Relaxed structures: amorphous SiO2/HfO2 with an oxide layer of 75% Ca and 25% Al

Each slab has the added oxide between SiO2 below and HfO2 above. Learned potentials melted, quenched and relaxed it. DFT then relaxed only its middle, for up to 12 steps.

A slab (Al2Ca6Hf24O105Si24), relaxed in r2SCAN:
161
Lattice="10.5 0 0 0 10.5 0 0 0 29" pbc="T T F"
O 7.487 4.775 5.401
O 4.785 4.361 5.51
O 6.222 2.207 5.673
O 9.976 4.324 5.835
O 2.153 3.563 5.87
O 9.567 6.902 5.866
Si 6.265 3.812 5.959
O 1.538 8.068 6.086
O 0.274 1.742 6.16
Si 8.825 5.439 6.164
O 6.051 10.086 6.233
O 8.296 1.01 6.327
O 9.984 9.557 6.255
Si 0.625 3.317 6.404
Si 3.409 4.463 6.393
O 2.889 5.972 6.415
O 4.306 8.141 6.49
Si 10.488 8.053 6.604
Si 9.77 0.587 6.748
Si 6.728 1.001 6.657
Si 2.859 7.511 6.855
Si 5.507 8.925 7.236
O 6.395 3.799 7.58
O 8.242 5.737 7.65
O 6.797 7.999 7.674
O 3.838 4.085 7.927
O 0.604 3.731 7.959
O 6.477 1.127 8.285
O 0.049 7.833 8.256
O 9.853 0.628 8.355
O 2.609 7.785 8.439
Si 7.15 6.618 8.467
Si 5.287 4.387 8.589
O 4.895 9.647 8.555
O 5.663 5.964 8.655
Si 1.287 8.325 9.195
Si 5.765 0.158 9.452
O 1.294 9.928 9.481
Si 0.668 3.588 9.578
Si 0.155 0.569 9.734
O 7.88 6.877 9.88
O 0.908 2.016 10.029
O 5.303 3.848 10.113
O 9.679 4.017 10.074
O 5.09 1.287 10.388
O 1.784 4.488 10.364
O 7.504 2.525 10.621
O 6.33 9.573 10.57
O 1.332 7.663 10.656
O 9.612 0.254 10.897
Si 5.894 2.586 10.933
Si 8.614 3.587 11.2
O 3.842 8.648 11.236
Si 7.534 6.493 11.402
O 7.735 4.886 11.65
O 6 7.044 11.641
Si 5.455 8.66 11.641
Si 2.492 7.911 11.762
Si 2.139 5.001 11.914
O 3.005 6.399 12.133
Al 9.158 0.931 12.415
O 9.406 2.732 12.357
O 5.781 2.608 12.541
O 8.492 7.2 12.467
O 0.688 5.311 12.585
O 2.831 3.852 12.785
O 1.735 8.716 12.972
Ca 1.128 2.545 13.081
O 5.577 9.053 13.151
O 7.694 0.827 13.349
O 0.11 0.439 13.352
Si 6.608 1.944 13.789
Si 0.578 9.467 13.89
Ca 5.244 6.801 14.118
Si 8.702 7.309 14.088
O 9.773 8.547 14.133
Al 0.575 5.564 14.29
O 7.224 3.222 14.656
O 9.433 5.964 14.682
O 5.623 1.368 14.937
O 7.328 7.524 14.859
O 0.851 3.888 14.965
Ca 6.255 9.557 15.184
O 4.595 4.913 15.267
O 1.825 6.392 15.252
O 1.281 9.699 15.312
O 4.316 8.35 15.478
Ca 9.105 3.792 15.832
Hf 2.74 4.359 15.757
Hf 5.648 3.311 16.022
Hf 2.55 8.279 16.084
O 3.657 2.708 16.359
O 9.304 2.154 17.381
O 6.626 4.526 17.384
Ca 0.687 0.689 17.462
O 2.574 9.836 17.517
O 6.206 2.103 17.593
O 2.216 4.685 17.613
O 6.368 9.991 17.566
Ca 4.377 0.712 17.676
O 9.568 7.257 17.745
O 9.343 10.013 17.719
O 9.608 4.781 17.782
O 2.422 7.312 17.846
O 6.073 7.21 17.993
Hf 7.853 0.863 18.129
Hf 7.767 6.183 18.193
Hf 0.732 6.125 18.251
O 1.012 2.388 18.981
O 4.236 2.286 19.247
Hf 9.71 3.314 19.185
Hf 6.071 3.489 19.248
Hf 6.199 8.744 19.191
Hf 2.721 3.538 19.313
Hf 9.568 8.727 19.258
Hf 2.391 8.82 19.288
O 7.881 2.321 19.552
O 4.324 9.588 19.613
O 4.4 4.765 19.727
O 7.704 4.876 19.728
O 0.751 7.523 19.672
O 7.907 7.586 19.652
O 0.832 10.051 19.667
O 0.802 4.813 19.782
O 7.806 10.102 19.76
O 2.581 3.625 21.39
O 6.084 3.622 21.388
O 9.578 3.624 21.387
O 2.585 8.875 21.394
O 6.079 8.873 21.387
O 9.58 8.873 21.39
O 2.581 0.903 21.586
O 6.079 0.901 21.587
O 9.581 0.9 21.584
O 2.582 6.153 21.584
O 6.081 6.15 21.582
O 9.582 6.152 21.584
Hf 0.831 5.04 21.872
Hf 4.331 5.038 21.87
Hf 7.83 5.038 21.871
Hf 0.831 10.29 21.875
Hf 4.33 10.288 21.875
Hf 7.829 10.288 21.872
Hf 2.581 2.376 22.974
Hf 6.08 2.376 22.975
Hf 9.58 2.376 22.972
Hf 2.583 7.624 22.976
Hf 6.081 7.625 22.972
Hf 9.581 7.625 22.975
O 0.828 3.672 23.345
O 4.332 3.671 23.346
O 7.831 3.672 23.348
O 0.83 8.921 23.35
O 7.828 8.921 23.347
O 0.83 1.231 23.399
O 4.329 1.229 23.401
O 7.831 1.23 23.397
O 0.832 6.479 23.398
O 4.332 6.477 23.397
O 7.831 6.479 23.396
O 4.334 8.92 23.352

A slab (Al2Ca6Hf24O105Si24), relaxed in r2SCAN:
161
Lattice="10.5 0 0 0 10.5 0 0 0 29" pbc="T T F"
O 8.751 1.072 5.436
O 0.899 1.515 5.553
O 9.747 3.645 5.643
O 7.981 8.925 5.713
O 6.188 0.344 5.913
O 9.071 6.394 5.92
O 3.649 1.097 5.968
Si 9.928 2.061 6.024
Si 7.746 10.481 6.153
O 7.373 4.471 6.292
Si 8.949 4.845 6.425
Si 2.13 1.106 6.551
Si 8.864 7.868 6.595
O 10.311 8.581 6.674
Si 5.07 1.144 6.766
O 5.533 2.681 6.932
O 1.906 10.106 7.128
Si 6.373 3.944 7.443
O 9.815 1.931 7.652
O 2.064 2.247 7.684
O 8.029 0.079 7.759
O 5.334 5.141 7.784
Si 0.784 9.171 7.811
O 9.45 4.824 7.982
O 8.181 7.773 8.08
O 4.922 0.519 8.266
O 1.421 7.861 8.496
Si 9.256 0.728 8.591
O 7.304 3.575 8.736
O 10.433 10.126 8.823
O 3.167 4.187 8.933
Si 2.384 2.801 9.148
Si 4.35 5.271 9.052
O 3.718 6.763 9.132
Si 8.532 4.489 9.289
Si 2.662 7.981 9.593
Si 4.233 0.365 9.711
Si 8.187 7.426 9.672
O 3.509 9.383 9.693
O 3.211 1.615 9.91
O 7.911 5.849 9.858
O 8.747 1.18 10.027
O 1.006 2.873 9.968
O 5.192 4.857 10.34
O 9.597 7.739 10.434
O 6.907 8.066 10.418
O 9.332 3.999 10.631
O 5.361 0.584 10.854
O 1.699 8.086 10.945
Si 0.12 3.195 11.251
Si 9.1 0.709 11.543
Si 0.165 8.448 11.455
O 10.167 10.004 11.553
Si 6.36 7.69 11.935
Si 5.103 5.016 11.954
O 9.935 2.001 12.125
O 5.04 6.691 12.12
Si 6.04 0.148 12.258
O 7.682 0.4 12.267
O 0.983 4.074 12.277
O 3.626 4.445 12.388
O 5.678 9.08 12.372
O 6.331 4.385 12.676
Ca 8.404 5.097 12.878
O 7.514 7.139 12.866
O 0.131 8.03 13.009
Si 2.226 4.71 13.133
O 2.072 6.33 13.225
O 5.409 0.789 13.593
Si 0.732 6.937 14.073
O 10.251 5.704 14.171
Ca 3.698 7.82 14.161
O 3.151 10.018 14.535
O 2.253 4.131 14.652
Si 4.677 10.425 14.85
O 5.543 9.039 15.017
O 7.937 4.697 15.084
Ca 6.822 6.705 15.081
O 1.42 7.603 15.376
O 4.598 6.236 15.499
O 5.322 3.401 15.748
O 8.352 2.092 15.819
Al 7.1 3.364 15.757
Ca 10.076 4.205 15.757
O 8.456 7.915 15.925
Ca 7.477 9.96 15.879
Hf 3.752 4.525 15.958
Ca 1.428 9.89 16.019
O 4.922 0.809 16.163
O 9.995 0.346 17.435
O 10.329 5.745 17.545
O 3.215 8.378 17.524
O 2.522 0.614 17.557
O 3.266 3.103 17.559
O 6.952 3.224 17.583
O 3.207 5.727 17.597
O 6.757 6 17.593
O 6.633 8.5 17.633
Hf 5.201 2.023 17.735
O 0.155 2.914 17.664
O 10.43 8.334 17.691
O 6.951 0.699 17.759
Hf 8.58 7.331 17.778
Hf 8.734 1.897 17.892
Hf 1.533 7.207 17.968
Hf 4.998 7.326 17.965
Al 1.699 2.083 18.297
Hf 6.923 4.677 19.134
Hf 3.166 9.921 19.101
Hf 10.397 4.532 19.2
Hf 6.735 9.841 19.206
Hf 10.265 9.843 19.172
O 5.14 3.549 19.266
O 8.667 3.491 19.278
Hf 3.371 4.528 19.258
O 8.5 8.753 19.28
O 4.895 0.828 19.419
O 1.573 8.719 19.44
O 4.922 8.776 19.395
O 1.673 3.464 19.523
O 1.536 6.026 19.61
O 8.561 6.008 19.589
O 4.986 6.086 19.584
O 1.404 0.844 19.66
O 8.62 0.774 19.662
O 3.273 4.909 21.284
O 6.774 4.91 21.282
O 10.281 4.917 21.287
O 3.275 10.161 21.28
O 6.779 10.16 21.28
O 10.273 10.166 21.282
O 3.276 2.187 21.477
O 6.778 2.187 21.476
O 10.276 2.194 21.473
O 3.276 7.436 21.479
O 6.778 7.436 21.477
O 10.278 7.442 21.476
Hf 1.524 1.076 21.762
Hf 5.026 1.074 21.764
Hf 8.528 1.074 21.765
Hf 1.526 6.324 21.771
Hf 5.026 6.323 21.767
Hf 8.528 6.325 21.766
Hf 3.275 3.658 22.867
Hf 6.777 3.658 22.866
Hf 10.277 3.66 22.868
Hf 3.277 8.91 22.864
Hf 6.778 8.909 22.865
Hf 10.277 8.912 22.866
O 1.526 4.953 23.247
O 5.025 4.951 23.24
O 8.524 4.952 23.238
O 1.525 10.204 23.235
O 5.026 10.202 23.236
O 8.525 10.203 23.241
O 1.524 2.51 23.291
O 5.027 2.51 23.29
O 8.528 2.511 23.293
O 1.526 7.764 23.294
O 5.027 7.761 23.291
O 8.528 7.761 23.293

A slab (Al2Ca6Hf24O105Si24), relaxed in r2SCAN:
161
Lattice="10.5 0 0 0 10.5 0 0 0 29" pbc="T T F"
O 8.5 3.417 5.051
O 6.526 1.433 5.57
Si 7.221 2.867 5.971
O 3.839 0.305 6.139
O 5.876 3.805 6.184
Si 9.366 3.855 6.441
Si 5.399 0.698 6.536
O 9.153 5.465 6.593
O 0.466 3.497 6.661
O 6.089 9.77 6.804
O 1.533 9.385 6.991
Si 2.679 0.043 7.287
O 8.234 2.994 7.323
O 3.312 3.668 7.284
O 7.688 7.738 7.381
O 1.906 1.447 7.519
Si 4.943 3.433 7.495
Si 1.785 3.06 7.586
O 5.182 1.82 7.726
Si 8.811 6.591 7.714
O 10.291 7.312 7.906
Si 6.584 8.789 7.971
Si 1.046 8.331 8.169
O 2.461 7.602 8.613
O 5.242 8.067 8.594
O 3.459 9.999 8.633
O 5.672 4.279 8.674
O 8.081 5.749 8.912
O 7.314 9.8 9.02
O 1.367 3.552 9.082
Si 3.756 8.474 9.165
O 0.505 9.265 9.383
Ca 8.269 2.14 9.647
Si 6.753 5.093 9.717
O 7.334 3.847 10.638
O 6.021 6.181 10.604
Si 7.68 9.904 10.592
O 9.229 10.444 10.578
Si 1.146 3.322 10.656
O 3.724 8.451 10.78
Si 0.123 9.627 10.893
O 10.145 2.613 10.985
O 6.945 0.778 11.112
O 2.297 2.32 11.143
O 7.385 8.591 11.333
O 1.132 4.745 11.355
O 1.228 0.021 11.609
O 10.302 8.294 11.73
O 8.366 5.657 11.901
O 2.903 6.379 12.191
Si 3.635 7.819 12.3
Si 2.015 1.258 12.375
Hf 6.906 6.936 12.361
Si 7.623 4.262 12.454
Si 7.145 1.23 12.726
Si 9.839 2.342 12.654
Si 1.677 5.462 12.712
O 6.818 2.776 12.78
O 8.821 1.103 12.921
O 5.077 7.738 12.995
O 0.782 1.984 13.223
O 9.121 3.681 13.185
Si 10.015 7.665 13.208
O 3.256 1.036 13.276
O 6.485 5.12 13.326
O 0.361 6.276 13.312
O 2.704 8.729 13.281
O 6.59 0.158 13.728
O 8.472 7.726 13.66
O 2.111 4.474 13.87
Ca 4.503 4.379 14.318
O 0.229 8.663 14.312
Ca 4.508 10.167 14.49
Si 1.843 8.712 14.715
Ca 8.508 9.864 14.848
Ca 0.109 4.524 15.107
O 4.941 2.509 15.241
O 2.315 7.318 15.402
O 2.148 10.036 15.483
O 0.236 2.42 15.845
Ca 2.614 1.718 15.933
O 3.737 5.156 16.293
O 8.105 2.701 16.428
O 7.459 0.084 16.529
O 4.553 0.382 16.611
Hf 6.166 1.85 16.596
Si 2.516 6.197 16.59
O 1.04 5.562 16.869
Si 9.597 2.39 16.968
O 9.658 1.058 17.96
O 5.591 3.35 18.012
O 3.134 6.791 17.964
O 10.008 3.503 18.12
O 2.334 1.25 18.175
O 9.614 9.034 18.337
O 6.025 8.97 18.368
O 2.492 9.226 18.41
O 6.097 0.966 18.5
Hf 4.37 5.066 18.518
O 6.27 5.947 18.515
O 2.428 4.16 18.58
O 9.385 5.891 18.627
Hf 7.77 10.222 18.556
Hf 4.267 10.36 18.551
Al 0.608 5.022 18.681
Hf 0.817 10.33 18.728
Al 7.805 5.382 19.197
O 0.97 6.575 19.663
Hf 2.479 2.576 19.8
Hf 9.608 7.619 19.847
Hf 2.633 7.723 19.813
O 7.933 1.325 19.949
Hf 5.99 2.453 19.858
Hf 9.578 2.475 19.909
Hf 6.034 7.649 19.884
O 4.181 1.357 19.971
O 0.728 1.301 20.125
O 7.761 3.875 20.135
O 4.29 6.509 20.067
O 0.637 3.926 20.308
O 4.387 3.854 20.267
O 0.785 9.069 20.327
O 4.31 9.084 20.292
O 7.81 9.105 20.281
O 7.809 6.67 20.381
O 2.538 2.721 21.962
O 6.034 2.725 21.965
O 9.54 2.729 21.961
O 2.539 7.973 21.953
O 6.039 7.977 21.958
O 9.539 7.979 21.961
O 9.54 0.005 22.148
O 2.539 5.247 22.149
O 2.54 0 22.156
O 6.041 0.004 22.151
O 6.04 5.252 22.152
O 9.538 5.256 22.159
Hf 0.786 4.137 22.444
Hf 4.289 4.132 22.443
Hf 7.79 4.139 22.446
Hf 0.789 9.387 22.44
Hf 4.291 9.386 22.44
Hf 7.79 9.388 22.44
Hf 2.54 1.47 23.546
Hf 6.04 1.47 23.546
Hf 9.541 1.472 23.542
Hf 2.54 6.72 23.537
Hf 6.04 6.723 23.541
Hf 9.54 6.726 23.547
O 0.786 2.764 23.918
O 4.285 2.765 23.922
O 7.791 2.764 23.916
O 0.792 8.016 23.913
O 4.289 8.015 23.911
O 7.789 8.017 23.914
O 0.788 0.322 23.969
O 4.292 0.323 23.967
O 7.791 0.322 23.968
O 0.791 5.575 23.97
O 4.289 5.574 23.963
O 7.787 5.575 23.975

A slab (Al2Ca6Hf24O105Si24), relaxed in r2SCAN:
161
Lattice="10.5 0 0 0 10.5 0 0 0 29" pbc="T T F"
O 1.021 2.878 5.504
O 8.848 3.365 5.484
O 9.662 0.844 5.634
O 8.934 8.699 5.631
O 3.728 3.622 5.669
O 1.872 5.429 5.69
O 8.555 5.945 5.713
O 5.6 1.878 5.972
Si 10.038 2.383 6.024
O 6.349 4.383 5.965
Si 2.183 3.877 6.099
Si 7.954 4.515 6.23
O 3.03 7.819 6.318
Si 5.149 3.364 6.417
Si 9.135 7.288 6.433
Si 8.817 10.15 6.366
O 4.617 9.996 6.486
O 7.244 10.468 6.483
Si 1.817 6.752 6.646
O 0.26 7.228 6.61
Si 5.798 0.552 6.862
Si 4.233 8.568 7.153
O 5.679 7.827 7.348
O 10.024 2.492 7.651
O 2.139 3.711 7.72
O 8.171 4.303 7.845
O 8.223 7.359 7.791
O 9.385 9.998 7.867
O 4.959 3.397 8.045
O 2.187 6.271 8.157
O 3.116 0.903 8.44
O 5.723 0.973 8.444
Si 6.803 7.678 8.517
Si 9.48 3.697 8.593
O 0.044 4.913 8.696
O 3.749 8.803 8.667
O 1.15 9.013 8.664
Si 4.404 1.907 8.785
Si 1.66 4.864 8.752
Si 10.202 9.527 9.148
Si 2.568 9.896 9.081
O 6.912 9.017 9.395
O 6.399 6.501 9.59
O 10.392 0.367 10.021
O 9.342 3.235 10.135
O 9.337 8.584 10.148
O 2.357 4.672 10.185
O 4.356 2.317 10.326
O 2.297 10.339 10.605
Si 7.851 8.966 10.741
Ca 7.128 3.389 10.84
Si 0.874 0.374 11.325
Si 6.274 6.583 11.252
O 7.601 10.359 11.468
O 0.728 1.974 11.688
Si 10.147 3.189 11.691
O 4.843 7.226 11.705
O 7.403 7.708 11.683
Si 2.273 4.688 11.815
O 6.501 5.139 11.88
Si 4.229 2.234 11.953
O 0.681 4.414 12.079
O 5.837 2.103 12.315
O 3.339 3.539 12.342
O 3.579 0.883 12.549
O 8.812 3.26 12.534
O 2.66 6.087 12.541
O 0.57 9.966 12.561
Al 6.677 0.519 12.757
Si 3.85 7.149 12.995
O 3.204 8.697 13.216
O 5.535 9.914 13.53
Si 3.93 10.131 13.553
O 7.754 1.13 13.897
Ca 7.13 3.335 14.114
O 4.567 6.765 14.37
Ca 0.979 9.764 14.599
O 3.345 0.152 14.991
O 10.126 0.856 15.13
O 5.123 2.777 15.114
Ca 6.372 8.211 15.233
Si 8.518 0.928 15.304
Al 3.869 1.763 15.765
Ca 5.048 4.968 15.798
O 7.125 6.221 15.812
O 8.259 2.479 15.911
O 7.888 10.054 15.917
O 2.444 2.783 15.996
Ca 0.139 2.804 16.07
O 3.941 1.196 17.534
O 6.47 8.261 17.532
O 6.479 4.428 17.62
O 9.068 4.578 17.637
O 1.29 8.17 17.592
O 1.399 1.08 17.746
O 1.292 4.716 17.662
O 3.815 4.78 17.72
Hf 7.705 6.319 17.692
O 8.988 8.044 17.701
O 6.624 1.12 17.769
O 9.165 1.124 17.819
O 3.76 8.119 17.754
Hf 7.764 2.829 18.027
Hf 2.507 2.99 18.038
Hf 7.765 9.862 18.006
Hf 2.47 9.849 18.136
Hf 2.466 6.44 18.167
Hf 5.222 1.14 19.23
Hf 10.336 4.678 19.228
O 6.285 6.374 19.238
Hf 5.201 8.131 19.193
Hf 10.318 8.095 19.203
Hf 10.47 1.101 19.285
Hf 5.213 4.604 19.256
O 1.003 2.918 19.406
O 1.048 6.427 19.535
O 1.063 9.806 19.536
O 6.291 9.853 19.502
O 3.789 2.882 19.644
O 6.311 2.867 19.56
O 9.011 2.92 19.689
O 9.027 6.341 19.656
O 3.767 6.394 19.727
O 9.04 9.833 19.672
O 3.765 9.956 19.661
O 4.921 1.136 21.373
O 10.168 1.133 21.354
O 4.919 4.634 21.373
O 10.168 4.628 21.358
O 4.921 8.13 21.372
O 10.169 8.133 21.356
O 7.64 8.129 21.548
O 2.393 1.132 21.561
O 7.639 1.129 21.557
O 2.394 4.628 21.563
O 7.639 4.63 21.551
O 2.395 8.133 21.562
Hf 8.757 2.88 21.836
Hf 8.759 6.379 21.835
Hf 8.757 9.879 21.834
Hf 3.511 2.88 21.859
Hf 3.511 6.381 21.856
Hf 3.509 9.883 21.855
Hf 0.916 1.129 22.944
Hf 0.92 4.627 22.945
Hf 0.92 8.13 22.943
Hf 6.176 1.128 22.955
Hf 6.176 4.629 22.952
Hf 6.177 8.127 22.95
O 4.881 2.884 23.332
O 10.126 2.879 23.311
O 4.88 6.381 23.332
O 10.127 6.381 23.31
O 4.88 9.883 23.327
O 10.124 9.885 23.309
O 2.068 2.877 23.38
O 7.324 2.881 23.368
O 2.066 6.38 23.372
O 7.325 6.38 23.366
O 2.065 9.88 23.376
O 7.324 9.874 23.369

A slab (Al2Ca6Hf24O105Si24), relaxed in r2SCAN:
161
Lattice="10.5 0 0 0 10.5 0 0 0 29" pbc="T T F"
O 0.058 4.29 5.344
O 0.013 8.662 5.336
O 8.322 10.027 5.415
O 9.067 2.102 5.453
O 1.52 6.485 5.587
O 8.272 7.332 5.61
O 6.614 1.457 5.734
O 2.605 4.09 5.709
O 2.578 8.879 5.676
O 8.034 4.657 5.806
Si 9.26 3.594 6.013
Si 9.034 8.709 5.986
Si 8.101 0.973 6.089
Si 1.323 4.971 6.084
Si 1.286 8.006 6.065
O 4.821 10.1 6.099
O 4.25 2.17 6.193
O 4.728 7.453 6.23
O 4.949 4.838 6.532
Si 3.943 8.838 6.526
Si 5.319 1.043 6.589
Si 3.852 3.66 6.622
Si 8.076 6.075 6.614
Si 5.199 6.271 7.236
O 6.773 6.34 7.497
O 9.481 3.463 7.63
O 9.126 8.83 7.61
O 8.233 0.871 7.712
O 1.112 4.947 7.712
O 9.29 6.03 7.695
O 1.049 8.034 7.677
O 3.565 8.89 8.105
O 5.707 0.946 8.18
O 3.523 3.583 8.182
Si 10.117 4.784 8.334
Si 10.39 8.672 8.613
O 4.507 6.543 8.684
Si 7.152 0.854 8.931
O 1.491 1.993 8.959
O 0.314 10.149 9.145
Si 3.9 7.922 9.334
Si 2.823 2.879 9.488
O 7.349 2.232 9.805
Si 0.653 0.999 9.942
O 9.815 4.862 9.921
O 10.169 7.727 9.902
O 7.433 10.168 9.987
O 5.215 8.479 10.133
O 3.719 1.736 10.291
O 2.845 7.365 10.345
O 9.828 1.759 10.445
O 2.664 4.107 10.519
O 6.958 5.311 10.475
Ca 4.75 5.513 10.826
Ca 1.315 5.927 10.783
Si 8.413 2.242 11.037
Si 8.438 5.106 10.964
O 1.533 0.76 11.292
Si 3.14 0.892 11.583
Al 9.72 7.839 11.598
Si 7.639 10.139 11.622
Si 4.96 8.891 11.676
O 3.721 9.896 11.678
O 8.555 3.668 11.78
O 8.946 6.269 11.982
O 8.828 9.203 12.042
O 7.897 1.168 12.141
O 6.268 9.614 12.29
O 4.681 7.473 12.438
O 0.689 7.752 12.496
O 1.746 5.447 12.949
O 3.422 1.607 12.981
Si 1.38 6.852 13.637
Ca 2.047 3.421 13.738
Si 4.294 7.487 14.075
Ca 7.822 5.8 14.339
O 2.688 7.576 14.255
O 4.902 6.108 14.585
O 4.984 8.793 14.621
Al 4.108 1.438 14.688
O 3.828 3.18 14.917
O 6.637 3.999 14.856
O 0.308 6.72 14.889
O 5.774 1.034 15.122
O 8.377 10.445 15.149
Ca 7.813 2.196 15.302
Hf 6.592 9.694 15.43
O 3 0.399 15.518
O 7.613 7.736 15.552
O 1.344 4.302 15.717
Hf 5.048 4.514 15.805
O 9.22 4.848 15.768
Ca 9.736 8.866 15.923
Si 0.189 5.416 15.964
O 6.106 5.515 17.327
Hf 2.593 0.089 17.392
O 3.357 5.765 17.371
O 0.615 6.105 17.399
O 1.019 9.011 17.379
O 6.447 9.267 17.356
O 1.829 1.917 17.513
O 4.438 3.379 17.457
Hf 7.046 7.267 17.495
O 7.609 2.378 17.587
Hf 2.183 3.773 17.642
O 3.614 8.798 17.936
Hf 2.273 7.34 18.146
O 9.646 0.418 18.217
O 4.362 0.696 18.255
O 8.832 7.265 18.26
O 0.178 3.835 18.423
Hf 5.799 2.163 18.459
Hf 9.285 2.363 18.744
Hf 4.723 5.443 19.041
O 5.729 7.393 19.03
Hf 5.248 9.443 19.147
Hf 9.882 5.728 19.221
Hf 0.017 9.465 19.244
O 6.555 0.538 19.524
O 2.939 4.178 19.497
O 1.677 10.434 19.481
O 5.819 3.761 19.61
O 0.754 7.511 19.602
O 8.483 4.228 19.712
O 3.209 6.79 19.858
O 8.948 1.639 20.565
O 1.034 2.134 20.797
O 4.04 9.785 20.755
O 0.69 5.315 20.853
O 9.005 6.448 20.954
O 9.177 9.279 21.01
O 5.588 5.663 21.07
O 6.492 9.037 21.151
Hf 2.096 3.832 21.316
Hf 7.08 4.144 21.337
Hf 7.522 0.383 21.419
Hf 2.381 0.486 21.351
O 6.385 2.222 21.492
Hf 1.987 7.093 21.573
O 1.53 9.062 21.688
O 3.408 2.382 21.843
Hf 7.659 7.566 22.099
Hf 10.079 2.067 22.262
O 3.024 5.288 22.322
O 8.713 3.563 22.383
Hf 9.868 5.375 22.479
Hf 4.867 9.202 22.554
Hf 10.252 9.346 22.72
O 7.59 5.638 22.785
O 3.571 7.616 22.78
O 8.902 0.524 22.927
O 0.9 0.618 22.872
Hf 4.994 1.973 22.925
O 0.675 3.756 22.904
Hf 4.878 5.875 22.885
O 6.186 0.283 23.045
O 0.451 7.035 22.965
O 3.672 0.265 23.084
O 5.956 7.588 23.318
O 5.325 3.923 23.399
O 8.718 8.324 23.492

A slab (Al2Ca6Hf24O105Si24), relaxed in r2SCAN:
161
Lattice="10.5 0 0 0 10.5 0 0 0 28" pbc="T T F"
O 4.976 3.59 5.261
O 7.311 4.863 5.313
O 5.118 6.359 5.322
O 6.064 8.851 5.374
O 5.819 0.955 5.463
O 8.28 0.032 5.594
O 0.345 1.408 5.64
O 8.697 2.614 5.567
O 3.318 1.573 5.74
Si 5.746 4.946 5.778
Si 4.845 2.131 6.013
O 3.46 8.271 5.977
Si 6.719 10.214 5.998
Si 9.296 1.217 6.144
Si 8.514 4.124 6.125
O 9.864 5.05 6.071
Si 5.002 7.804 6.051
Si 1.825 1.175 6.318
O 1.703 10.051 6.323
O 1.164 7.209 6.528
Si 2.095 8.552 6.803
Si 0.31 5.913 7.103
O 5.679 4.941 7.41
O 5.481 2.404 7.523
O 1.847 2.175 7.606
O 7.958 3.794 7.622
O 6.62 9.999 7.636
O 5.318 7.782 7.651
O 9.252 0.925 7.773
O 1.253 4.799 7.835
Si 6.4 3.652 8.094
O 9.771 6.56 8.128
O 2.117 8.838 8.402
Si 1.799 3.466 8.584
Si 5.643 9.071 8.585
O 8.858 8.914 8.802
O 4.357 10.012 8.903
Si 9.481 10.382 9.018
Si 9.2 7.418 9.348
O 3.123 3.757 9.449
O 0.602 3.185 9.634
O 0.434 10.124 9.597
O 6.53 3.621 9.706
Ca 9.008 3.017 9.79
Si 1.881 9.455 9.861
O 7.913 6.696 10.014
O 6.341 8.844 10.012
O 8.839 0.732 10.237
O 4.876 1.819 10.238
Si 4.164 0.397 10.28
O 2.562 0.382 10.392
O 10.322 7.493 10.508
Si 5.593 3.069 10.976
O 2.341 8.405 10.97
Si 2.906 3.993 11.088
O 8.881 4.611 11.283
O 2.164 5.42 11.335
O 4.482 4.09 11.523
Si 7.999 5.925 11.463
Si 6.2 9.418 11.555
O 4.766 10.164 11.577
Si 8.916 0.263 11.848
O 2.134 2.918 12.004
O 7.362 10.437 11.965
Al 2.47 7.012 12.052
Si 10.146 7.812 12.112
O 6.562 2.679 12.188
O 6.632 5.681 12.25
O 9.818 9.415 12.174
Ca 0.315 4.262 12.342
O 9.627 1.462 12.612
O 8.868 6.884 12.551
O 6.261 8.304 12.622
O 0.923 7.291 12.922
Ca 1.492 0.922 13.03
O 3.876 6.7 13.05
Al 5.616 6.859 13.153
O 4.637 1.966 13.842
Si 6.211 2.379 13.786
O 9.578 3.686 14.146
O 7.238 1.239 14.276
Ca 8.022 5.277 14.391
O 6.339 3.704 14.728
Hf 9.177 1.922 14.829
Ca 4.009 5.119 14.812
O 6.154 6.652 14.793
O 0.152 0.551 14.941
O 2.804 0.55 14.947
Si 3.599 1.947 15.138
O 2.68 3.293 15.07
O 4.664 2.001 16.44
Ca 6.355 0.255 16.527
O 7.726 2.106 16.545
O 10.143 2.525 16.546
O 2.515 5.546 16.54
O 2.571 8.683 16.481
Hf 1.427 10.431 16.517
O 7.708 5.27 16.633
O 5.406 8.744 16.649
O 0 5.506 16.65
O 0.036 8.799 16.664
O 5.135 5.268 16.756
Hf 6.342 6.992 16.818
Hf 1.318 3.735 16.918
Hf 6.526 3.649 17.046
O 2.025 1.835 17.054
Hf 1.317 7.164 17.103
O 8.063 7.44 17.803
O 8.088 0.048 17.93
Hf 3.985 8.891 18.129
Hf 9.111 1.921 18.166
Hf 9.169 5.399 18.151
Hf 9.288 9.031 18.225
Hf 3.67 1.766 18.305
Hf 3.814 5.405 18.272
O 2.714 10.436 18.279
O 2.722 3.721 18.412
O 0.041 0.265 18.544
O 7.984 3.67 18.513
O 2.738 7.165 18.54
O 5.175 0.224 18.605
O 5.302 7.054 18.632
O 5.256 3.538 18.652
O 0.049 3.755 18.658
O 0.002 7.125 18.699
O 4.121 1.913 20.315
O 9.372 1.909 20.314
O 4.124 5.406 20.31
O 9.371 5.411 20.31
O 4.121 8.922 20.307
O 9.37 8.921 20.306
O 1.397 1.911 20.513
O 6.647 1.907 20.504
O 1.394 5.408 20.507
O 6.645 5.404 20.511
O 1.394 8.912 20.503
O 6.643 8.907 20.507
Hf 0.278 0.161 20.798
Hf 5.528 0.158 20.796
Hf 0.28 3.657 20.802
Hf 5.528 3.654 20.801
Hf 0.281 7.161 20.794
Hf 5.534 7.156 20.797
Hf 2.865 1.909 21.901
Hf 8.112 1.905 21.896
Hf 2.866 5.408 21.892
Hf 8.116 5.405 21.895
Hf 2.865 8.912 21.891
Hf 8.117 8.909 21.892
O 1.712 0.158 22.325
O 4.154 0.161 22.269
O 6.961 0.158 22.322
O 9.403 0.157 22.271
O 1.716 3.662 22.328
O 4.156 3.659 22.273
O 6.964 3.653 22.326
O 9.404 3.66 22.27
O 1.719 7.16 22.316
O 4.158 7.161 22.263
O 6.969 7.156 22.322
O 9.408 7.162 22.263
